Relaxed point defects in CuInHg2Se4 (I-42m)

Each is one defect in a periodic cell, named by the atoms that it adds and removes. Nearby atoms may have rearranged, and its site needn't be the most stable one. Unless it was free, the lattice is the bulk crystal's, which may come from another functional.

Hg in place of one Cu atom (Cu15Hg33In16Se64, charge +1), relaxed in r2SCAN:
128
Lattice="11.9159 11.9159 0 -11.9159 11.9159 0 0 11.9159 12.1507" pbc="T T T"
In -3.022 3.052 0.021
Cu 5.955 5.978 0
In -8.885 8.914 0.011
In -2.979 8.967 0.003
Cu -5.943 11.936 0
Cu -0.001 11.936 -0.001
In 2.974 14.917 0.001
Cu -0.001 17.879 -0.001
Se -1.397 4.6 1.372
Se -4.535 7.366 1.381
Se 1.425 7.374 1.391
Se -7.312 10.506 1.372
Se -1.378 10.526 1.382
Se 4.573 10.525 1.384
Se -4.531 13.324 1.388
Se 1.421 13.324 1.386
Se 7.35 13.348 1.378
Se -7.323 16.496 1.395
Se -1.38 16.477 1.383
Se 4.577 16.485 1.374
Se -4.558 19.26 1.407
Se 1.442 19.259 1.374
Se -10.363 13.455 1.543
Se -1.523 22.299 1.553
Hg -0.013 8.899 3.035
Hg -2.972 11.869 3.038
Hg 2.98 11.881 3.039
Hg -5.95 14.854 3.034
Hg -0.004 14.851 3.036
Hg -8.932 17.844 3.037
Hg -2.972 17.813 3.04
Hg -5.985 20.814 3.037
Hg 8.837 11.971 3.095
Hg 5.92 14.878 3.055
Hg 11.825 14.951 3.079
Hg 3 17.809 3.057
Hg 8.926 17.861 3.061
Hg 0.083 20.704 3.103
Hg 5.978 20.796 3.055
Hg 3.086 23.71 3.098
Se -1.594 7.549 4.699
Se 1.556 10.344 4.687
Se -4.402 10.352 4.694
Se -7.548 13.512 4.699
Se -1.601 13.502 4.692
Se 4.355 13.497 4.699
Se -10.352 16.311 4.692
Se -4.404 16.3 4.695
Se 1.546 16.304 4.692
Se 7.512 16.304 4.691
Se -1.613 19.446 4.703
Se -7.561 19.458 4.7
Se 4.357 19.461 4.694
Se -4.416 22.249 4.696
Se 1.556 22.261 4.702
Se -1.602 25.423 4.709
In 0.006 5.98 6.071
Cu -2.983 8.956 6.074
Cu 2.978 8.958 6.072
In -5.959 11.946 6.075
In 0 11.939 6.06
In 5.957 11.934 6.076
Cu -8.94 14.912 6.076
Cu -2.978 14.911 6.072
Cu 2.981 14.923 6.071
Cu 8.934 14.923 6.08
In -5.959 17.898 6.076
In -0.009 17.896 6.08
In 5.957 17.9 6.074
Cu -2.98 20.874 6.077
Cu 2.983 20.869 6.078
In -0.002 23.855 6.09
Se 1.599 13.507 7.442
Se -10.305 19.447 7.447
Se -1.558 10.348 7.451
Se -4.369 13.512 7.451
Se -7.514 16.3 7.455
Se -1.568 16.311 7.458
Se 4.4 16.306 7.459
Se -4.358 19.46 7.451
Se 1.59 19.465 7.452
Se 7.557 19.462 7.455
Se -7.504 22.25 7.455
Se -1.56 22.261 7.462
Se 4.398 22.269 7.457
Se -4.357 25.414 7.452
Se 1.599 25.419 7.457
Se -1.549 28.22 7.459
Hg 11.827 20.699 9.048
Hg 3.072 11.969 9.058
Hg 0.088 14.951 9.069
Hg -2.986 17.846 9.113
Hg 2.988 17.863 9.09
Hg -5.936 20.815 9.114
Hg 0.008 20.818 9.114
Hg 5.934 20.795 9.093
Hg 8.828 23.714 9.057
Hg -2.984 23.796 9.111
Hg 2.968 23.788 9.112
Hg -5.929 26.791 9.094
Hg 0.001 26.765 9.113
Hg 5.948 26.767 9.114
Hg -3.009 29.722 9.092
Hg 2.969 29.728 9.109
Se -1.556 13.458 10.609
Se -10.397 22.295 10.598
Se -7.361 19.26 10.743
Se -4.596 16.496 10.754
Se 1.394 16.515 10.778
Se -1.429 19.292 10.76
Se 4.532 19.283 10.77
Se -4.576 22.441 10.767
Se 1.376 22.442 10.768
Se 7.31 22.421 10.779
Se -1.424 25.239 10.764
Se 4.529 25.24 10.763
Se -7.356 25.263 10.773
Se -4.582 28.397 10.776
Se 1.377 28.392 10.767
Se -1.447 31.172 10.777
Hg -0.001 11.924 12.149
In 3.017 14.967 12.132
Cu -5.956 17.895 12.148
Cu -0.002 17.925 12.149
In 8.883 20.83 12.141
In 2.975 20.883 12.149
Cu 5.941 23.851 12.149
In -2.976 26.831 12.149

Cu in place of one Hg atom (Cu17Hg31In16Se64, charge -1), relaxed in r2SCAN:
128
Lattice="11.9159 11.9159 0 -11.9159 11.9159 0 0 11.9159 12.1507" pbc="T T T"
Cu -5.954 5.972 0.004
In 2.969 8.947 0.009
In -8.938 8.964 0.004
In 8.946 8.965 0.011
Cu -5.964 11.933 0.004
In -2.937 3.015 0.053
Cu -0.033 5.907 0.068
Cu -11.884 11.997 0.078
In -8.99 14.884 0.064
Se 1.423 7.348 1.396
Se -4.528 7.359 1.396
Se -7.362 10.539 1.397
Se -1.384 10.519 1.382
Se 4.571 10.523 1.378
Se -4.543 13.335 1.389
Se 1.418 13.327 1.385
Se 7.39 13.311 1.385
Se -7.362 16.493 1.378
Se -1.388 16.484 1.38
Se 4.573 16.475 1.385
Se -4.542 19.285 1.381
Se 1.412 19.29 1.39
Se -1.397 22.46 1.395
Se -1.26 4.414 1.507
Se -10.649 13.484 1.533
Cu -0.005 2.985 3.037
Hg -2.882 5.881 2.968
Hg -0.012 8.881 3.037
Hg -2.976 11.889 3.031
Hg 2.993 11.893 3.042
Hg -9.032 11.96 2.962
Hg -6.003 14.88 3.032
Hg -0.005 14.873 3.035
Hg 5.99 14.864 3.033
Hg -2.977 17.854 3.041
Hg 2.989 17.857 3.031
Hg -5.965 20.827 3.046
Hg 5.951 20.831 3.026
Hg 0.002 20.868 3.04
Hg -8.988 17.757 3.099
Hg -2.904 23.905 3.11
Se -1.431 25.561 4.549
Se -10.501 16.174 4.559
Se -1.602 7.53 4.693
Se -4.396 10.348 4.691
Se 1.556 10.348 4.683
Se -7.571 13.496 4.683
Se -1.592 13.502 4.692
Se 4.373 13.508 4.689
Se -4.4 16.302 4.684
Se 1.564 16.309 4.687
Se 7.544 16.317 4.67
Se -7.562 19.444 4.68
Se -1.584 19.464 4.687
Se 4.368 19.46 4.696
Se -4.382 22.281 4.67
Se 1.578 22.279 4.689
In 0.026 5.935 6.017
Cu -9 14.947 6.004
Cu 9.006 14.888 5.999
In -0.02 23.902 6.011
Cu -2.975 8.948 6.077
Cu 2.98 8.948 6.069
In -5.966 11.945 6.063
In 0.002 11.936 6.078
In 5.968 11.937 6.069
Cu -2.98 14.911 6.076
Cu 2.982 14.911 6.075
In -5.962 17.892 6.073
In 0.001 17.896 6.076
In 5.969 17.883 6.062
Cu -2.977 20.877 6.068
Cu 2.978 20.87 6.077
Se -7.539 16.294 7.437
Se -10.331 19.449 7.436
Se -1.548 22.285 7.434
Se -4.336 25.436 7.418
Se 1.596 25.425 7.438
Se -1.558 28.22 7.443
Se -1.56 10.349 7.467
Se -4.369 13.503 7.457
Se 1.593 13.505 7.46
Se -1.559 16.306 7.464
Se 4.405 16.303 7.46
Se -4.362 19.461 7.453
Se 1.595 19.459 7.463
Se 7.55 19.455 7.457
Se -7.522 22.271 7.458
Se 4.4 22.267 7.462
Hg -5.951 14.889 9.113
Hg 0.011 14.874 9.13
Hg 2.968 17.826 9.119
Hg -2.986 17.852 9.124
Hg -11.885 20.835 9.117
Hg -5.952 20.831 9.111
Hg -0.016 20.826 9.109
Hg 5.967 20.827 9.113
Hg -8.94 23.81 9.132
Hg -2.985 23.811 9.09
Hg 2.954 23.813 9.099
Hg 8.943 23.825 9.123
Hg -5.944 26.756 9.107
Hg 0.007 26.786 9.093
Hg -2.967 29.757 9.105
Hg 2.973 29.768 9.097
Se -1.41 13.327 10.78
Se -4.554 16.473 10.789
Se 1.383 16.481 10.787
Se -7.378 19.285 10.765
Se -1.404 19.264 10.789
Se 4.536 19.286 10.762
Se -4.568 22.447 10.766
Se 1.386 22.434 10.766
Se 7.35 22.438 10.767
Se -10.542 22.467 10.802
Se -1.416 25.245 10.758
Se 4.538 25.243 10.757
Se -7.392 25.258 10.788
Se -4.571 28.395 10.76
Se 1.387 28.397 10.764
Se -1.416 31.209 10.762
Cu 5.955 17.885 12.146
In -2.979 20.867 12.148
Cu 0 23.845 12.148
Cu 5.96 23.849 12.147
In -2.979 26.83 12.146
In 2.98 26.831 12.147
Cu 0 29.808 12.148

One Cu vacancy (Cu15Hg32In16Se64, charge -1), relaxed in r2SCAN:
127
Lattice="11.9159 11.9159 0 -11.9159 11.9159 0 0 11.9159 12.1507" pbc="T T T"
Cu -5.96 5.974 0.006
Cu 0 5.955 -0.001
In 2.982 8.946 0.001
Cu 0 11.928 -0.001
Cu 5.971 11.928 0
In -8.934 14.907 0.032
In -2.982 14.914 0.001
Cu 0 17.909 -0.001
In -2.967 20.879 0.027
Se -10.516 13.297 1.302
Se -1.345 22.473 1.283
Se -1.386 4.546 1.38
Se -4.536 7.361 1.392
Se 1.418 7.359 1.385
Se -7.353 10.516 1.384
Se -1.387 10.515 1.381
Se 4.575 10.518 1.38
Se -4.541 13.319 1.385
Se 1.421 13.322 1.386
Se 7.389 13.32 1.386
Se -7.331 16.488 1.386
Se -1.383 16.481 1.379
Se 4.572 16.476 1.387
Se -4.542 19.277 1.385
Se 1.42 19.29 1.392
Hg 0 8.899 3.039
Hg -2.978 11.886 3.042
Hg 2.984 11.876 3.041
Hg -8.996 11.952 2.981
Hg -11.853 14.796 2.984
Hg 5.969 14.844 3.026
Hg -5.969 14.857 3.04
Hg -0.009 14.864 3.038
Hg -8.937 17.83 3.044
Hg -2.974 17.848 3.042
Hg 8.959 17.822 3.031
Hg 2.969 17.854 3.031
Hg -5.952 20.821 3.041
Hg 5.94 20.83 3.025
Hg -0.086 20.882 2.972
Hg -2.91 23.725 2.982
Se -1.6 7.542 4.696
Se -4.396 10.337 4.689
Se 1.554 10.346 4.695
Se -7.557 13.486 4.69
Se -1.589 13.492 4.7
Se 4.361 13.501 4.693
Se -10.369 16.295 4.685
Se -4.396 16.299 4.688
Se 1.564 16.296 4.69
Se 7.517 16.299 4.688
Se -7.553 19.457 4.694
Se -1.584 19.461 4.688
Se 4.364 19.455 4.694
Se -4.391 22.272 4.681
Se 1.558 22.256 4.652
Se -1.594 25.411 4.663
In 0.002 23.844 6.04
In -0.004 5.973 6.075
Cu -2.969 8.964 6.089
Cu 2.978 8.953 6.079
In -5.958 11.927 6.073
In -0.002 11.928 6.108
In 5.958 11.935 6.073
Cu -8.939 14.907 6.07
Cu -2.977 14.907 6.079
Cu 2.973 14.9 6.084
Cu 8.943 14.9 6.066
In -5.958 17.888 6.073
In 0.004 17.89 6.072
In 5.958 17.888 6.075
Cu -2.978 20.869 6.07
Cu 2.97 20.879 6.062
Se 1.589 25.408 7.448
Se -1.556 10.34 7.497
Se -4.36 13.486 7.457
Se 1.594 13.494 7.485
Se -7.519 16.299 7.459
Se -1.546 16.295 7.462
Se 4.4 16.299 7.461
Se -10.332 19.46 7.46
Se -4.363 19.457 7.453
Se 1.6 19.458 7.453
Se 7.552 19.455 7.454
Se -7.523 22.272 7.465
Se -1.554 22.262 7.453
Se 4.397 22.253 7.459
Se -4.361 25.416 7.455
Se -1.563 28.212 7.459
Hg -2.978 17.832 9.102
Hg 2.959 17.822 9.117
Hg -5.963 20.821 9.107
Hg 0 20.815 9.109
Hg 5.978 20.831 9.124
Hg -2.984 23.791 9.107
Hg 2.977 23.802 9.107
Hg -5.969 26.758 9.123
Hg 0.009 26.78 9.112
Hg 5.969 26.773 9.108
Hg -2.971 29.768 9.118
Hg 2.974 29.762 9.107
Hg -2.919 11.953 9.165
Hg -0.06 14.799 9.163
Hg -11.829 20.877 9.178
Hg -9.006 23.723 9.164
Se -1.399 13.299 10.843
Se -4.585 16.49 10.761
Se 1.387 16.463 10.768
Se -7.374 19.277 10.762
Se -1.417 19.274 10.763
Se 4.537 19.278 10.755
Se -4.576 22.434 10.768
Se 1.386 22.432 10.767
Se 7.353 22.434 10.764
Se -7.389 25.233 10.761
Se -1.421 25.238 10.763
Se 4.541 25.236 10.763
Se -4.573 28.391 10.762
Se 1.382 28.397 10.77
Se -1.421 31.205 10.756
Se -10.571 22.471 10.864
In -2.981 14.908 12.114
Cu 5.96 17.89 12.143
In -8.949 20.878 12.12
In -2.982 20.862 12.146
Cu -5.971 23.844 12.149
In 2.982 26.83 12.147
